Relaxed structures from a DFT study of CHCHCO adsorbed on Ni(111)

They can include metastable forms and reference structures, such as a clean host or a free molecule. Learned potentials proposed many of the starting structures, and made any amorphous part.

A slab (C3H2Ni64O, net moment 37.9 μB), relaxed in rev-vdW-DF2 with the first 32 atoms held:
70
Lattice="9.8909 0 0 -4.9455 8.5658 0 0 0 22.5" pbc="T T F"
Ni 0 0 6
Ni 2.473 0 6
Ni 4.946 0 6
Ni 7.418 0 6
Ni -1.236 2.141 6
Ni 1.236 2.141 6
Ni 3.709 2.141 6
Ni 6.182 2.141 6
Ni -2.473 4.283 6
Ni 0 4.283 6
Ni 2.473 4.283 6
Ni 4.946 4.283 6
Ni -3.709 6.424 6
Ni -1.236 6.424 6
Ni 1.236 6.424 6
Ni 3.709 6.424 6
Ni 0 1.428 8.019
Ni 2.473 1.428 8.019
Ni 4.946 1.428 8.019
Ni 7.418 1.428 8.019
Ni -1.236 3.569 8.019
Ni 1.236 3.569 8.019
Ni 3.709 3.569 8.019
Ni 6.182 3.569 8.019
Ni -2.473 5.71 8.019
Ni 0 5.71 8.019
Ni 2.473 5.71 8.019
Ni 4.946 5.71 8.019
Ni -3.709 7.852 8.019
Ni -1.236 7.852 8.019
Ni 1.236 7.852 8.019
Ni 3.709 7.852 8.019
Ni 3.703 0.71 10.043
Ni 6.173 0.712 10.033
Ni 8.672 0.71 10.048
Ni 2.474 2.849 10.021
Ni 0.001 2.855 10.023
Ni 4.951 2.857 10.022
Ni 7.42 2.858 10.024
Ni -1.234 5.005 10.037
Ni 1.238 4.994 10.023
Ni 3.717 4.999 10.027
Ni 6.189 5.007 10.032
Ni -2.462 7.14 10.046
Ni 0.004 7.141 10.027
Ni 2.479 7.142 10.022
Ni 4.956 7.141 10.032
Ni 1.242 0.701 10.068
Ni 7.397 0.008 12.007
Ni -1.248 2.165 12.02
Ni 1.231 2.191 12.014
Ni 3.727 2.188 12.013
Ni 6.183 2.151 12.022
Ni -2.467 4.288 12.023
Ni 0.008 4.279 12.025
Ni 2.484 4.282 12.025
Ni 4.963 4.292 12.023
Ni 1.275 6.399 12.009
Ni 3.696 6.403 12.011
Ni 4.96 0.001 12.078
Ni 9.824 0.018 12.112
Ni 2.484 0.078 12.132
Ni -3.687 6.417 12.082
Ni -1.178 6.389 12.094
C -1.161 7.661 13.497
C -3.636 7.624 13.553
O 5.123 8.016 14.009
H -0.254 7.948 14.079
C -2.373 7.981 14.149
H 2.55 0.02 15.067

A slab (C3H2Ni64O, net moment 38.1 μB), relaxed in rev-vdW-DF2 with the first 32 atoms held:
70
Lattice="9.8909 0 0 -4.9455 8.5658 0 0 0 22.5" pbc="T T F"
Ni 0 0 6
Ni 2.473 0 6
Ni 4.946 0 6
Ni 7.418 0 6
Ni -1.236 2.141 6
Ni 1.236 2.141 6
Ni 3.709 2.141 6
Ni 6.182 2.141 6
Ni -2.473 4.283 6
Ni 0 4.283 6
Ni 2.473 4.283 6
Ni 4.946 4.283 6
Ni -3.709 6.424 6
Ni -1.236 6.424 6
Ni 1.236 6.424 6
Ni 3.709 6.424 6
Ni 0 1.428 8.019
Ni 2.473 1.428 8.019
Ni 4.946 1.428 8.019
Ni 7.418 1.428 8.019
Ni -1.236 3.569 8.019
Ni 1.236 3.569 8.019
Ni 3.709 3.569 8.019
Ni 6.182 3.569 8.019
Ni -2.473 5.71 8.019
Ni 0 5.71 8.019
Ni 2.473 5.71 8.019
Ni 4.946 5.71 8.019
Ni -3.709 7.852 8.019
Ni -1.236 7.852 8.019
Ni 1.236 7.852 8.019
Ni 3.709 7.852 8.019
Ni 1.237 0.711 10.027
Ni 3.719 0.709 10.022
Ni 8.654 0.712 10.031
Ni -0.006 2.847 10.031
Ni 4.957 2.843 10.043
Ni 2.474 2.85 10.022
Ni 7.416 2.853 10.046
Ni -1.239 4.983 10.036
Ni 1.238 4.989 10.024
Ni 3.72 4.982 10.032
Ni 6.183 4.988 10.027
Ni -2.466 7.131 10.024
Ni 0.006 7.131 10.023
Ni 2.474 7.148 10.048
Ni 4.945 7.132 10.022
Ni 6.196 0.717 10.069
Ni 1.228 2.138 12.023
Ni 3.666 2.123 12.014
Ni 0.003 4.272 12.022
Ni 2.471 4.27 12.022
Ni -1.228 6.418 12.024
Ni 1.231 6.394 12.021
Ni 3.721 6.39 12.007
Ni -3.698 6.454 12.009
Ni -0.034 8.525 12.014
Ni -4.908 8.552 12.012
Ni -2.469 8.561 12.025
Ni -1.229 2.148 12.08
Ni 6.114 2.1 12.136
Ni -2.462 4.334 12.094
Ni 4.945 4.282 12.074
Ni 2.501 8.492 12.11
C 6.328 3.698 13.498
C 7.6 1.573 13.553
O 7.824 0.397 14.011
H 5.625 4.339 14.079
C 6.662 2.491 14.152
H 6.157 2.172 15.073

A slab (C3H2Ni64O, net moment 38 μB), relaxed in rev-vdW-DF2 with the first 32 atoms held:
70
Lattice="9.8909 0 0 -4.9455 8.5658 0 0 0 22.5" pbc="T T F"
Ni 0 0 6
Ni 2.473 0 6
Ni 4.946 0 6
Ni 7.418 0 6
Ni -1.236 2.141 6
Ni 1.236 2.141 6
Ni 3.709 2.141 6
Ni 6.182 2.141 6
Ni -2.473 4.283 6
Ni 0 4.283 6
Ni 2.473 4.283 6
Ni 4.946 4.283 6
Ni -3.709 6.424 6
Ni -1.236 6.424 6
Ni 1.236 6.424 6
Ni 3.709 6.424 6
Ni 0 1.428 8.019
Ni 2.473 1.428 8.019
Ni 4.946 1.428 8.019
Ni 7.418 1.428 8.019
Ni -1.236 3.569 8.019
Ni 1.236 3.569 8.019
Ni 3.709 3.569 8.019
Ni 6.182 3.569 8.019
Ni -2.473 5.71 8.019
Ni 0 5.71 8.019
Ni 2.473 5.71 8.019
Ni 4.946 5.71 8.019
Ni -3.709 7.852 8.019
Ni -1.236 7.852 8.019
Ni 1.236 7.852 8.019
Ni 3.709 7.852 8.019
Ni 1.236 0.711 10.026
Ni 3.718 0.71 10.022
Ni 8.653 0.713 10.032
Ni -0.007 2.847 10.032
Ni 4.956 2.844 10.043
Ni 2.473 2.851 10.022
Ni 7.416 2.853 10.047
Ni -1.24 4.984 10.036
Ni 1.238 4.989 10.024
Ni 3.719 4.982 10.032
Ni 6.183 4.988 10.027
Ni -2.466 7.131 10.024
Ni 0.005 7.131 10.023
Ni 2.473 7.148 10.048
Ni 4.944 7.132 10.022
Ni 6.195 0.718 10.069
Ni 1.227 2.139 12.024
Ni 3.664 2.123 12.013
Ni 0.002 4.273 12.022
Ni 2.47 4.27 12.022
Ni -1.229 6.419 12.024
Ni 1.229 6.394 12.02
Ni 3.72 6.39 12.007
Ni -3.699 6.455 12.009
Ni -0.036 8.526 12.014
Ni -4.909 8.553 12.012
Ni -2.47 8.562 12.025
Ni -1.231 2.149 12.081
Ni 6.112 2.101 12.135
Ni -2.463 4.335 12.094
Ni 4.943 4.284 12.074
Ni 2.5 8.492 12.11
C 6.326 3.701 13.498
C 7.594 1.575 13.553
O 7.817 0.399 14.011
H 5.623 4.343 14.079
C 6.657 2.493 14.152
H 6.151 2.174 15.073

A slab (C3H2Ni64O, net moment 38.4 μB), relaxed in rev-vdW-DF2 with the first 32 atoms held:
70
Lattice="9.8909 0 0 -4.9455 8.5658 0 0 0 22.5" pbc="T T F"
Ni 0 0 6
Ni 2.473 0 6
Ni 4.946 0 6
Ni 7.418 0 6
Ni -1.236 2.141 6
Ni 1.236 2.141 6
Ni 3.709 2.141 6
Ni 6.182 2.141 6
Ni -2.473 4.283 6
Ni 0 4.283 6
Ni 2.473 4.283 6
Ni 4.946 4.283 6
Ni -3.709 6.424 6
Ni -1.236 6.424 6
Ni 1.236 6.424 6
Ni 3.709 6.424 6
Ni 0 1.428 8.019
Ni 2.473 1.428 8.019
Ni 4.946 1.428 8.019
Ni 7.418 1.428 8.019
Ni -1.236 3.569 8.019
Ni 1.236 3.569 8.019
Ni 3.709 3.569 8.019
Ni 6.182 3.569 8.019
Ni -2.473 5.71 8.019
Ni 0 5.71 8.019
Ni 2.473 5.71 8.019
Ni 4.946 5.71 8.019
Ni -3.709 7.852 8.019
Ni -1.236 7.852 8.019
Ni 1.236 7.852 8.019
Ni 3.709 7.852 8.019
Ni 1.247 0.719 10.032
Ni 3.706 0.712 10.047
Ni 6.181 0.713 10.029
Ni 8.667 0.709 10.041
Ni 2.474 2.847 10.048
Ni 4.94 2.849 10.027
Ni 0.014 2.85 10.049
Ni 7.421 2.852 10.023
Ni -1.233 4.994 10.027
Ni 1.24 4.993 10.028
Ni 3.712 4.992 10.027
Ni 6.183 4.994 10.023
Ni -2.467 7.139 10.024
Ni 0.001 7.14 10.029
Ni 2.477 7.137 10.027
Ni 4.953 7.147 10.038
Ni 6.182 2.138 12.021
Ni 8.619 2.159 12.017
Ni -2.472 4.281 12.023
Ni -0.012 4.307 12.024
Ni 2.475 4.313 12.019
Ni 4.954 4.286 12.017
Ni -1.229 6.42 12.027
Ni 1.241 6.43 12.028
Ni 3.711 6.427 12.018
Ni 6.194 6.389 12.011
Ni 0.009 8.559 12.031
Ni 2.473 8.563 12.026
Ni 9.889 0 12.081
Ni 3.735 2.146 12.113
Ni 1.197 2.195 12.133
Ni -2.46 8.518 12.086
C 1.378 0.686 13.439
C 3.19 2.374 13.907
H 0.551 0.157 13.989
C 1.829 1.853 14.107
O 3.879 2.95 14.72
H 1.294 2.259 14.977

A slab (C3H2Ni64O, net moment 37.8 μB), relaxed in rev-vdW-DF2 with the first 32 atoms held:
70
Lattice="9.8909 0 0 -4.9455 8.5658 0 0 0 22.5" pbc="T T F"
Ni 0 0 6
Ni 2.473 0 6
Ni 4.946 0 6
Ni 7.418 0 6
Ni -1.236 2.141 6
Ni 1.236 2.141 6
Ni 3.709 2.141 6
Ni 6.182 2.141 6
Ni -2.473 4.283 6
Ni 0 4.283 6
Ni 2.473 4.283 6
Ni 4.946 4.283 6
Ni -3.709 6.424 6
Ni -1.236 6.424 6
Ni 1.236 6.424 6
Ni 3.709 6.424 6
Ni 0 1.428 8.019
Ni 2.473 1.428 8.019
Ni 4.946 1.428 8.019
Ni 7.418 1.428 8.019
Ni -1.236 3.569 8.019
Ni 1.236 3.569 8.019
Ni 3.709 3.569 8.019
Ni 6.182 3.569 8.019
Ni -2.473 5.71 8.019
Ni 0 5.71 8.019
Ni 2.473 5.71 8.019
Ni 4.946 5.71 8.019
Ni -3.709 7.852 8.019
Ni -1.236 7.852 8.019
Ni 1.236 7.852 8.019
Ni 3.709 7.852 8.019
Ni 1.237 0.71 10.025
Ni 3.718 0.712 10.022
Ni 6.19 0.716 10.022
Ni 8.655 0.724 10.044
Ni -0.01 2.847 10.049
Ni 2.476 2.854 10.023
Ni 4.963 2.853 10.047
Ni 7.426 2.864 10.033
Ni -1.231 4.996 10.024
Ni 1.229 4.982 10.038
Ni -2.47 7.133 10.022
Ni 0.008 7.136 10.021
Ni 2.476 7.132 10.023
Ni 4.943 7.136 10.021
Ni 3.727 4.981 10.056
Ni 6.179 4.99 10.051
Ni 2.482 0.007 12.026
Ni 1.264 2.12 12.016
Ni 3.696 2.119 12.005
Ni 2.458 4.277 12.015
Ni 1.239 6.419 12.02
Ni 3.706 6.428 12.021
Ni -3.712 6.481 12.014
Ni -1.222 6.478 12.02
Ni 2.474 8.523 12.016
Ni -4.934 8.555 12.023
Ni 0.01 8.563 12.017
Ni 6.208 2.105 12.073
Ni 8.667 2.074 12.14
Ni -0.013 4.296 12.085
Ni 4.934 4.298 12.14
Ni -2.459 4.407 12.095
C -1.204 3.507 13.43
C 6.272 3.389 13.473
C 7.538 2.732 13.861
H -0.453 3.727 14.215
O 5.326 3.85 14.155
H 7.55 2.134 14.783
